Relaxed structures from a DFT study of a free-standing 0.67 nm thick (110) film of Mo (Im-3m); 3 atomic layers, with 7.1 Cl atoms/nm² adsorbed in an ordered layer on the top face

They can include metastable forms, forms that only their symmetry keeps from distorting, and reference structures, such as a clean host or a free molecule. Many lattices were held, and may come from another functional.

A film (1 Cl and 6 Mo atoms), relaxed in PBEsol:
7
Lattice="1.821 2.5753 0 -3.642 2.5753 0 0 0 19.5" pbc="T T F"
Mo -3.452 2.451 7.647
Mo -0.715 2.447 7.681
Mo -1.644 1.173 9.76
Mo -2.563 3.755 9.793
Mo -3.421 2.43 11.89
Mo -0.821 2.522 11.982
Cl -1.007 0.723 13.792

A film (1 Cl and 6 Mo atoms), relaxed in r2SCAN:
7
Lattice="1.821 2.5753 0 -3.642 2.5753 0 0 0 19.5" pbc="T T F"
Mo -3.613 2.565 7.538
Mo -0.87 2.557 7.512
Mo -1.761 1.256 9.689
Mo -2.682 3.838 9.664
Mo -0.912 2.586 11.815
Mo -3.486 2.475 11.93
Cl 0.305 1.726 13.775
